Relaxed point defects in Zr7SiAs6 (R-3)

Each is one defect in a periodic cell, named by the atoms that it adds and removes. Nearby atoms may have rearranged, and its site needn't be the most stable one. Unless it was free, the lattice is the bulk crystal's, which may come from another functional.

One interstitial He atom (As6HeSiZr7), relaxed in r2SCAN with the lattice free:
15
Lattice="5.145 -2.9821 -3.1714 15.4422 -2.994 -3.1484 -30.8705 0.0252 9.4896" pbc="T T T"
As 14.623 -5.073 -4.8
Zr 8.868 -4.327 -3.068
As 6.563 -4.683 -1.667
As 2.886 -3.413 -1.649
Zr 0.635 -3.881 -0.177
Zr -3.091 -2.545 0.016
Si -5.171 -2.917 1.522
Zr -7.259 -3.31 3.007
Zr -10.982 -1.915 3.203
He -11.807 -4.187 3.954
As -13.308 -2.459 4.712
As -16.93 -1.206 4.671
Zr -19.285 -1.54 6.137
Zr -15.426 -3.006 6.252
As -24.933 -0.793 7.829
